Relaxed structures from a DFT study of La on Zr's site in HfZrO4 (Pc)

They can include metastable forms and reference structures, such as a clean host or a free molecule. Learned potentials proposed many of the starting structures, and made any amorphous part.

A periodic cell (Hf24LaO96Zr23, charge -1), relaxed in HSE06:
144
Lattice="-5.2703 -10.0914 5.0721 -5.2277 5.0457 -10.1443 5.2845 -5.0457 -10.1443" pbc="T T T"
Zr -0.11 -1.183 -17.748
O -1.363 -4.851 -16.47
O -1.365 0.158 -16.479
O -0.672 -2.187 -15.926
Hf -2.403 -6.219 -15.204
Hf 0.217 -3.868 -15.205
Hf -2.41 -1.178 -15.215
O -3.742 -5.215 -13.942
O -1.148 -4.866 -13.944
O -3.794 -0.178 -13.946
O -1.167 0.178 -13.946
O -4.518 -7.938 -13.412
O -1.891 -7.217 -13.388
O -4.536 -2.872 -13.409
O 0.73 -2.873 -13.39
O -1.896 -2.172 -13.407
Zr -2.753 -8.914 -12.679
Zr -0.115 -6.223 -12.672
Zr -2.744 -3.86 -12.672
Zr 2.505 -3.865 -12.665
Zr -0.119 -1.182 -12.671
Zr -2.751 1.185 -12.667
Zr -5.343 -6.269 -12.648
O -3.999 -10.286 -11.409
O -1.378 -9.889 -11.396
O -3.957 -5.244 -11.408
O 1.255 -5.233 -11.397
O -1.361 -4.851 -11.405
O 3.876 -4.864 -11.395
O -3.996 -0.179 -11.389
O -1.38 0.179 -11.405
O -6.501 -4.995 -11.294
O -3.316 -7.906 -10.872
O -5.956 -7.319 -10.867
O -0.678 -7.23 -10.855
O -3.333 -2.851 -10.862
O 1.932 -2.862 -10.853
O -6.018 -2.255 -10.948
O -0.695 -2.185 -10.858
O -3.324 2.188 -10.859
Hf -2.415 -6.222 -10.15
Hf -2.421 -11.268 -10.145
Hf -5.045 -8.94 -10.134
Hf 0.208 -8.925 -10.143
Hf 2.829 -6.226 -10.14
Hf -5.048 -3.893 -10.145
Hf 0.201 -3.866 -10.13
Hf -2.433 -1.167 -10.136
Hf -5.051 1.177 -10.135
O -3.801 -10.281 -8.88
O -1.18 -9.912 -8.878
O -3.808 -5.225 -8.887
O 1.45 -5.235 -8.88
O -1.187 -4.867 -8.891
O 4.075 -4.867 -8.876
O -3.821 -0.184 -8.867
O -6.435 0.185 -8.871
O -1.225 0.213 -8.874
O -6.441 -4.849 -8.831
O -1.919 -12.27 -8.341
O -4.534 -7.915 -8.336
O 0.724 -7.922 -8.339
O -7.159 -7.228 -8.327
O -1.91 -7.217 -8.341
O 3.343 -7.223 -8.328
O -4.543 -2.858 -8.346
O 0.694 -2.911 -8.288
O -1.91 -2.167 -8.341
O -7.163 -2.145 -8.284
O -4.555 2.164 -8.322
Zr -0.154 -11.28 -7.584
Zr -2.764 -8.908 -7.603
Zr 2.49 -8.91 -7.599
Zr -5.401 -6.228 -7.594
Zr -0.133 -6.229 -7.618
Zr -8.027 -3.854 -7.594
Zr 2.492 -3.869 -7.597
Zr -2.772 -3.85 -7.621
Zr -5.387 -1.177 -7.585
Zr -0.135 -1.164 -7.606
Zr -2.768 1.191 -7.597
O -4.016 -10.261 -6.365
O -4.031 -5.207 -6.355
O -1.38 -4.845 -6.368
O 1.236 -10.285 -6.325
O -1.402 -9.908 -6.335
O -9.274 -5.239 -6.313
O 1.239 -5.247 -6.331
O -6.652 -4.849 -6.313
O -4.023 -0.179 -6.32
O -1.41 0.182 -6.326
O -0.722 -12.297 -5.795
O -3.331 -7.892 -5.786
O 1.937 -7.91 -5.794
O -5.991 -7.238 -5.821
O -0.697 -7.242 -5.836
O -8.576 -2.865 -5.754
O 1.941 -2.876 -5.779
O -3.338 -2.849 -5.806
O -5.947 -2.17 -5.771
O -0.726 -2.192 -5.779
O -3.34 2.188 -5.776
Hf 0.186 -13.968 -5.078
Hf -2.445 -11.273 -5.054
Hf -5.084 -8.924 -5.08
Hf 0.203 -8.919 -5.075
Hf -7.707 -6.214 -5.067
Hf -2.431 -6.175 -5.122
Hf -5.069 -3.867 -5.068
Hf 0.197 -3.848 -5.093
Hf -2.443 -1.176 -5.062
O -3.941 -10.38 -3.871
O -1.074 -10.039 -3.865
O -9.092 -5.232 -3.802
O -3.822 -5.189 -3.835
O -6.463 -4.848 -3.804
O -1.186 -4.72 -3.828
O -3.82 -0.174 -3.797
O -1.209 0.176 -3.785
O -4.673 -7.831 -3.358
O -1.837 -6.983 -3.379
O -4.546 -2.86 -3.261
O 0.724 -2.856 -3.261
O -1.939 -12.274 -3.242
O -7.243 -7.181 -3.24
O -1.937 -2.142 -3.228
Zr -0.143 -6.173 -2.57
La -2.688 -8.829 -2.493
Zr -5.433 -6.209 -2.538
Zr -2.769 -3.864 -2.545
Zr -0.15 -1.184 -2.521
O -4.02 -5.243 -1.27
O -1.38 -4.852 -1.264
O -4.092 -10.338 -1.167
O -5.994 -7.242 -0.731
O -3.339 -2.87 -0.71
O -0.712 -2.183 -0.704
O -3.416 -7.869 -0.438
Hf -2.455 -11.289 0.035
Hf -2.442 -6.199 0.038
Hf -5.104 -8.923 0.053
O -3.835 -10.283 1.313
O -3.845 -5.231 1.277
O -4.621 -7.962 1.933

A periodic cell (Hf24LaO96Zr23, charge -1), relaxed in DD-r2SCAN (20.5% exact exchange):
144
Lattice="-5.2573 -10.0683 5.0593 -5.2122 5.0342 -10.1186 5.2723 -5.0342 -10.1186" pbc="T T T"
Zr -0.107 -1.178 -17.709
O -1.349 -4.835 -16.431
O -1.35 0.163 -16.441
O -0.664 -2.176 -15.874
Hf -2.396 -6.203 -15.17
Hf 0.218 -3.861 -15.17
Hf -2.402 -1.172 -15.181
O -3.738 -5.21 -13.912
O -1.153 -4.846 -13.914
O -3.789 -0.183 -13.92
O -1.17 0.185 -13.917
O -4.514 -7.932 -13.371
O -4.539 -2.878 -13.366
O -1.901 -2.155 -13.364
O -1.894 -7.189 -13.345
O 0.72 -2.879 -13.347
Zr -2.744 -8.896 -12.652
Zr -5.325 -6.253 -12.621
Zr -0.113 -6.208 -12.644
Zr -2.736 -3.853 -12.644
Zr 2.501 -3.858 -12.637
Zr -0.116 -1.178 -12.643
Zr -2.741 1.181 -12.64
O -3.978 -10.266 -11.384
O -1.364 -9.862 -11.372
O -3.937 -5.236 -11.382
O 1.26 -5.226 -11.372
O 3.875 -4.85 -11.37
O -1.349 -4.836 -11.379
O -3.976 -0.182 -11.365
O -1.366 0.182 -11.38
O -6.475 -4.981 -11.271
O -5.998 -2.245 -10.91
O -3.303 -7.893 -10.834
O -5.935 -7.297 -10.828
O -0.671 -7.209 -10.815
O 1.932 -2.862 -10.814
O -3.319 -2.849 -10.824
O -0.689 -2.176 -10.821
O -3.31 2.178 -10.82
Hf -2.414 -11.24 -10.124
Hf -5.031 -8.923 -10.113
Hf 0.208 -8.908 -10.121
Hf -2.409 -6.206 -10.127
Hf 2.821 -6.21 -10.119
Hf -5.034 -3.886 -10.123
Hf 0.2 -3.86 -10.108
Hf -2.426 -1.162 -10.114
Hf -5.037 1.173 -10.113
O -3.8 -10.266 -8.865
O -1.186 -9.881 -8.863
O -3.807 -5.222 -8.871
O 1.438 -5.231 -8.864
O -1.192 -4.848 -8.875
O 4.055 -4.848 -8.861
O -3.818 -0.191 -8.852
O -6.426 0.192 -8.855
O -1.229 0.219 -8.859
O -6.432 -4.83 -8.818
O -1.923 -12.229 -8.311
O -4.53 -7.91 -8.305
O 0.712 -7.917 -8.307
O -7.148 -7.199 -8.298
O -1.914 -7.188 -8.308
O 3.326 -7.195 -8.299
O -4.54 -2.863 -8.316
O 0.684 -2.915 -8.259
O -1.913 -2.152 -8.312
O -7.152 -2.126 -8.251
O -4.552 2.146 -8.291
Zr -0.152 -11.252 -7.571
Zr -2.756 -8.89 -7.588
Zr 2.484 -8.892 -7.584
Zr -5.385 -6.211 -7.58
Zr -0.132 -6.213 -7.601
Zr 2.487 -3.862 -7.583
Zr -8.006 -3.846 -7.582
Zr -2.763 -3.843 -7.606
Zr -5.371 -1.172 -7.569
Zr -0.134 -1.161 -7.59
Zr -2.759 1.188 -7.581
O -3.996 -10.243 -6.351
O -1.367 -4.83 -6.356
O 1.243 -10.267 -6.313
O -1.388 -9.88 -6.325
O -9.24 -5.23 -6.302
O -4.011 -5.2 -6.342
O 1.246 -5.239 -6.319
O -6.626 -4.833 -6.303
O -4.003 -0.182 -6.307
O -1.398 0.185 -6.313
O -0.717 -12.265 -5.772
O -3.317 -7.88 -5.754
O 1.937 -7.897 -5.768
O -5.971 -7.216 -5.796
O -0.691 -7.219 -5.805
O 1.941 -2.874 -5.755
O -3.326 -2.848 -5.78
O -0.72 -2.182 -5.752
O -3.326 2.178 -5.75
O -8.549 -2.864 -5.729
O -5.926 -2.159 -5.743
Hf 0.184 -13.939 -5.07
Hf -5.07 -8.905 -5.07
Hf 0.203 -8.903 -5.068
Hf -7.687 -6.197 -5.06
Hf -2.425 -6.157 -5.111
Hf -5.057 -3.86 -5.061
Hf 0.197 -3.841 -5.085
Hf -2.438 -1.171 -5.053
Hf -2.439 -11.245 -5.047
O -3.937 -10.364 -3.868
O -1.075 -10.014 -3.865
O -9.078 -5.229 -3.8
O -3.826 -5.184 -3.832
O -6.456 -4.829 -3.803
O -1.191 -4.699 -3.829
O -3.82 -0.181 -3.794
O -1.215 0.182 -3.783
O -1.853 -6.941 -3.352
O -4.675 -7.829 -3.338
O -1.943 -12.234 -3.226
O -7.234 -7.151 -3.223
O -4.544 -2.866 -3.243
O 0.714 -2.862 -3.244
O -1.943 -2.127 -3.21
Zr -0.141 -6.155 -2.566
La -2.677 -8.807 -2.495
Zr -5.418 -6.192 -2.537
Zr -2.762 -3.858 -2.542
Zr -0.15 -1.181 -2.519
O -4 -5.239 -1.269
O -1.367 -4.834 -1.263
O -4.074 -10.319 -1.168
O -5.972 -7.22 -0.717
O -3.327 -2.87 -0.696
O -0.707 -2.173 -0.689
O -3.399 -7.862 -0.418
Hf -2.45 -11.26 0.029
Hf -5.092 -8.907 0.049
Hf -2.437 -6.183 0.034
O -3.835 -10.269 1.302
O -3.845 -5.227 1.267
O -4.621 -7.957 1.936

A periodic cell (Hf24LaO96Zr23, charge -1), relaxed in r2SCAN:
144
Lattice="-5.2808 -10.1022 5.078 -5.2348 5.0511 -10.1561 5.2962 -5.0511 -10.1561" pbc="T T T"
Zr -0.105 -1.182 -17.777
O -1.357 -4.851 -16.489
O -1.358 0.164 -16.499
O -0.666 -2.186 -15.931
Hf -2.404 -6.224 -15.228
Hf 0.221 -3.874 -15.229
Hf -2.41 -1.176 -15.24
O -3.75 -5.23 -13.963
O -1.153 -4.86 -13.965
O -3.801 -0.187 -13.971
O -1.17 0.189 -13.968
O -4.538 -7.961 -13.421
O -1.905 -7.211 -13.395
O -4.563 -2.891 -13.415
O 0.72 -2.891 -13.398
O -1.913 -2.16 -13.415
Zr -2.754 -8.926 -12.701
Zr -5.346 -6.274 -12.67
Zr -0.112 -6.229 -12.693
Zr -2.746 -3.865 -12.693
Zr 2.513 -3.871 -12.686
Zr -0.115 -1.182 -12.693
Zr -2.752 1.184 -12.69
O -3.998 -10.302 -11.423
O -1.372 -9.895 -11.411
O -3.957 -5.254 -11.42
O 1.263 -5.244 -11.41
O -1.358 -4.852 -11.418
O 3.889 -4.866 -11.409
O -3.996 -0.184 -11.403
O -1.375 0.183 -11.419
O -6.506 -4.997 -11.31
O -3.317 -7.918 -10.871
O -5.961 -7.323 -10.865
O -0.674 -7.236 -10.852
O -3.334 -2.856 -10.862
O 1.941 -2.868 -10.852
O -6.023 -2.254 -10.946
O -0.691 -2.186 -10.859
O -3.324 2.188 -10.858
Hf -2.422 -11.278 -10.164
Hf -5.052 -8.953 -10.153
Hf 0.211 -8.938 -10.161
Hf -2.418 -6.227 -10.167
Hf 2.835 -6.231 -10.159
Hf -5.054 -3.898 -10.163
Hf -2.435 -1.166 -10.154
Hf -5.058 1.176 -10.153
Hf 0.203 -3.873 -10.148
O -3.812 -10.303 -8.898
O -1.186 -9.912 -8.895
O 1.449 -5.251 -8.897
O -3.818 -5.242 -8.903
O -1.193 -4.862 -8.908
O 4.078 -4.862 -8.894
O -3.83 -0.194 -8.884
O -6.45 0.195 -8.888
O -1.23 0.223 -8.892
O -6.455 -4.843 -8.85
O -1.935 -12.269 -8.343
O -4.553 -7.939 -8.337
O 0.712 -7.945 -8.339
O -7.183 -7.221 -8.329
O -1.926 -7.21 -8.339
O 3.337 -7.217 -8.33
O -4.563 -2.875 -8.347
O 0.683 -2.927 -8.291
O -1.925 -2.157 -8.343
O -7.187 -2.132 -8.283
O -4.575 2.152 -8.323
Zr -0.152 -11.29 -7.601
Zr -2.766 -8.92 -7.62
Zr 2.496 -8.922 -7.614
Zr -5.407 -6.232 -7.611
Zr -0.131 -6.233 -7.632
Zr -8.039 -3.859 -7.612
Zr -2.774 -3.857 -7.636
Zr 2.499 -3.875 -7.614
Zr -5.393 -1.177 -7.599
Zr -0.133 -1.164 -7.622
Zr -2.77 1.192 -7.612
O -4.016 -10.277 -6.372
O -4.032 -5.218 -6.362
O -1.376 -4.845 -6.376
O 1.245 -10.302 -6.332
O -1.398 -9.912 -6.345
O 1.248 -5.258 -6.34
O -9.284 -5.248 -6.323
O -6.659 -4.849 -6.323
O -4.024 -0.183 -6.327
O -1.407 0.186 -6.334
O -0.72 -12.309 -5.791
O -3.332 -7.904 -5.774
O 1.945 -7.921 -5.787
O -5.997 -7.243 -5.816
O -0.695 -7.245 -5.823
O -3.34 -2.854 -5.8
O 1.949 -2.88 -5.774
O -5.953 -2.169 -5.762
O -0.723 -2.192 -5.771
O -3.341 2.188 -5.77
O -8.588 -2.87 -5.748
Hf 0.186 -13.986 -5.092
Hf -2.448 -11.282 -5.067
Hf -5.092 -8.935 -5.092
Hf 0.204 -8.932 -5.089
Hf -7.719 -6.219 -5.08
Hf -2.435 -6.18 -5.133
Hf -5.078 -3.873 -5.081
Hf 0.199 -3.855 -5.107
Hf -2.446 -1.175 -5.074
O -3.951 -10.402 -3.883
O -1.076 -10.046 -3.88
O -9.114 -5.249 -3.814
O -3.838 -5.204 -3.846
O -6.48 -4.843 -3.817
O -1.191 -4.712 -3.842
O -3.831 -0.184 -3.807
O -1.215 0.186 -3.797
O -4.696 -7.858 -3.352
O -1.867 -6.962 -3.363
O -4.568 -2.878 -3.256
O 0.714 -2.873 -3.257
O -1.955 -12.272 -3.237
O -7.267 -7.175 -3.237
O -1.954 -2.132 -3.223
Zr -0.141 -6.176 -2.578
Zr -2.773 -3.871 -2.554
La -2.689 -8.838 -2.504
Zr -5.44 -6.213 -2.548
Zr -0.149 -1.185 -2.531
O -4.019 -5.256 -1.27
O -1.376 -4.85 -1.265
O -4.093 -10.352 -1.172
O -5.999 -7.247 -0.718
O -3.342 -2.876 -0.697
O -0.71 -2.183 -0.69
O -3.415 -7.884 -0.421
Hf -2.459 -11.299 0.027
Hf -5.113 -8.936 0.046
Hf -2.445 -6.203 0.033
O -3.847 -10.305 1.306
O -3.858 -5.247 1.273
O -4.644 -7.985 1.941
